Relaxed crystal structures

TaWMo (Fmm2), relaxed in r2SCAN+rVV10:
{"group": "Fmm2", "cell": {"a": 3.187, "b": 4.557, "c": 13.445}, "sites": [["Ta", "4a", 0, 0, 0], ["W", "4a", 0, 0, 0.3303], ["Mo", "4a", 0, 0, 0.6687]]}

TaMoC2 (R-3m), relaxed in r2SCAN+rVV10:
{"group": "R-3m", "cell": {"a": 3.123, "c": 15.184}, "sites": [["Ta", "3a", 0, 0, 0], ["Mo", "3b", 0, 0, 0.5], ["C", "6c", 0, 0, 0.2504]]}

Ta3Mo2C4 (R-3m), relaxed in r2SCAN+rVV10:
{"group": "R-3m", "cell": {"a": 3.093, "c": 37.466}, "sites": [["Ta", "3a", 0, 0, 0], ["Ta", "6c", 0, 0, 0.4034], ["Mo", "6c", 0, 0, 0.1978], ["C", "6c", 0, 0, 0.1052], ["C", "6c", 0, 0, 0.2979]]}

Ta7Mo2Bi (P4/nmm), relaxed in r2SCAN+rVV10:
{"group": "P4/nmm", "origin": 2, "cell": {"a": 3.28, "c": 34.537}, "sites": [["Ta", "2c", 0.25, 0.25, 0.0252], ["Mo", "2c", 0.25, 0.25, 0.9309], ["Ta", "2c", 0.25, 0.25, 0.1151], ["Mo", "2c", 0.25, 0.25, 0.8385], ["Ta", "2c", 0.25, 0.25, 0.2056], ["Ta", "2c", 0.25, 0.25, 0.7454], ["Ta", "2c", 0.25, 0.25, 0.304], ["Ta", "2c", 0.25, 0.25, 0.6495], ["Ta", "2c", 0.25, 0.25, 0.395], ["Bi", "2c", 0.25, 0.25, 0.5474]]}

Ta7Mo2Pb (P4/nmm), relaxed in r2SCAN+rVV10:
{"group": "P4/nmm", "origin": 2, "cell": {"a": 3.254, "c": 34.953}, "sites": [["Ta", "2c", 0.25, 0.25, 0.0251], ["Mo", "2c", 0.25, 0.25, 0.9312], ["Ta", "2c", 0.25, 0.25, 0.1145], ["Mo", "2c", 0.25, 0.25, 0.8393], ["Ta", "2c", 0.25, 0.25, 0.2045], ["Ta", "2c", 0.25, 0.25, 0.7466], ["Ta", "2c", 0.25, 0.25, 0.3025], ["Ta", "2c", 0.25, 0.25, 0.651], ["Ta", "2c", 0.25, 0.25, 0.3941], ["Pb", "2c", 0.25, 0.25, 0.5446]]}

Ta7Mo2Hg (P4/nmm), relaxed in r2SCAN+rVV10:
{"group": "P4/nmm", "origin": 2, "cell": {"a": 3.255, "c": 33.22}, "sites": [["Ta", "2c", 0.25, 0.25, 0.0263], ["Mo", "2c", 0.25, 0.25, 0.9276], ["Ta", "2c", 0.25, 0.25, 0.1204], ["Mo", "2c", 0.25, 0.25, 0.831], ["Ta", "2c", 0.25, 0.25, 0.2151], ["Ta", "2c", 0.25, 0.25, 0.7335], ["Ta", "2c", 0.25, 0.25, 0.3184], ["Ta", "2c", 0.25, 0.25, 0.6328], ["Ta", "2c", 0.25, 0.25, 0.414], ["Hg", "2c", 0.25, 0.25, 0.5293]]}

Ta7Mo2Sn (P4/nmm), relaxed in r2SCAN+rVV10:
{"group": "P4/nmm", "origin": 2, "cell": {"a": 3.291, "c": 32.854}, "sites": [["Ta", "2c", 0.25, 0.25, 0.0263], ["Mo", "2c", 0.25, 0.25, 0.9277], ["Ta", "2c", 0.25, 0.25, 0.1205], ["Mo", "2c", 0.25, 0.25, 0.8309], ["Ta", "2c", 0.25, 0.25, 0.2153], ["Ta", "2c", 0.25, 0.25, 0.7334], ["Ta", "2c", 0.25, 0.25, 0.3175], ["Ta", "2c", 0.25, 0.25, 0.6332], ["Ta", "2c", 0.25, 0.25, 0.4149], ["Sn", "2c", 0.25, 0.25, 0.5333]]}

Ta7Mo2In (P4/nmm), relaxed in r2SCAN+rVV10:
{"group": "P4/nmm", "origin": 2, "cell": {"a": 3.255, "c": 33.751}, "sites": [["Ta", "2c", 0.25, 0.25, 0.0259], ["Mo", "2c", 0.25, 0.25, 0.9288], ["Ta", "2c", 0.25, 0.25, 0.1185], ["Mo", "2c", 0.25, 0.25, 0.8337], ["Ta", "2c", 0.25, 0.25, 0.2116], ["Ta", "2c", 0.25, 0.25, 0.7377], ["Ta", "2c", 0.25, 0.25, 0.3132], ["Ta", "2c", 0.25, 0.25, 0.6387], ["Ta", "2c", 0.25, 0.25, 0.4082], ["In", "2c", 0.25, 0.25, 0.5363]]}

Ta7Mo2Tl (P4/nmm), relaxed in r2SCAN+rVV10:
{"group": "P4/nmm", "origin": 2, "cell": {"a": 3.243, "c": 34.597}, "sites": [["Ta", "2c", 0.25, 0.25, 0.0254], ["Mo", "2c", 0.25, 0.25, 0.9303], ["Ta", "2c", 0.25, 0.25, 0.116], ["Mo", "2c", 0.25, 0.25, 0.8372], ["Ta", "2c", 0.25, 0.25, 0.2072], ["Ta", "2c", 0.25, 0.25, 0.7432], ["Ta", "2c", 0.25, 0.25, 0.3065], ["Ta", "2c", 0.25, 0.25, 0.6463], ["Ta", "2c", 0.25, 0.25, 0.3997], ["Tl", "2c", 0.25, 0.25, 0.5393]]}

Ta7Mo2Sb (P4/nmm), relaxed in r2SCAN+rVV10:
{"group": "P4/nmm", "origin": 2, "cell": {"a": 3.283, "c": 33.827}, "sites": [["Ta", "2c", 0.25, 0.25, 0.0257], ["Mo", "2c", 0.25, 0.25, 0.9295], ["Ta", "2c", 0.25, 0.25, 0.1174], ["Mo", "2c", 0.25, 0.25, 0.8353], ["Ta", "2c", 0.25, 0.25, 0.2097], ["Ta", "2c", 0.25, 0.25, 0.7403], ["Ta", "2c", 0.25, 0.25, 0.3095], ["Ta", "2c", 0.25, 0.25, 0.6427], ["Ta", "2c", 0.25, 0.25, 0.4032], ["Sb", "2c", 0.25, 0.25, 0.5454]]}

Ta7Mo2In (Cmcm), relaxed in r2SCAN+rVV10:
{"group": "Cmcm", "cell": {"a": 3.253, "b": 68.093, "c": 3.243}, "sites": [["In", "4c", 0, 0.0192, 0.25], ["Ta", "4c", 0, 0.4528, 0.25], ["Ta", "4c", 0, 0.0705, 0.25], ["Ta", "4c", 0, 0.4056, 0.25], ["Ta", "4c", 0, 0.1197, 0.25], ["Ta", "4c", 0, 0.3551, 0.25], ["Mo", "4c", 0, 0.1674, 0.25], ["Ta", "4c", 0, 0.3089, 0.25], ["Mo", "4c", 0, 0.2146, 0.25], ["Ta", "4c", 0, 0.2629, 0.25]]}
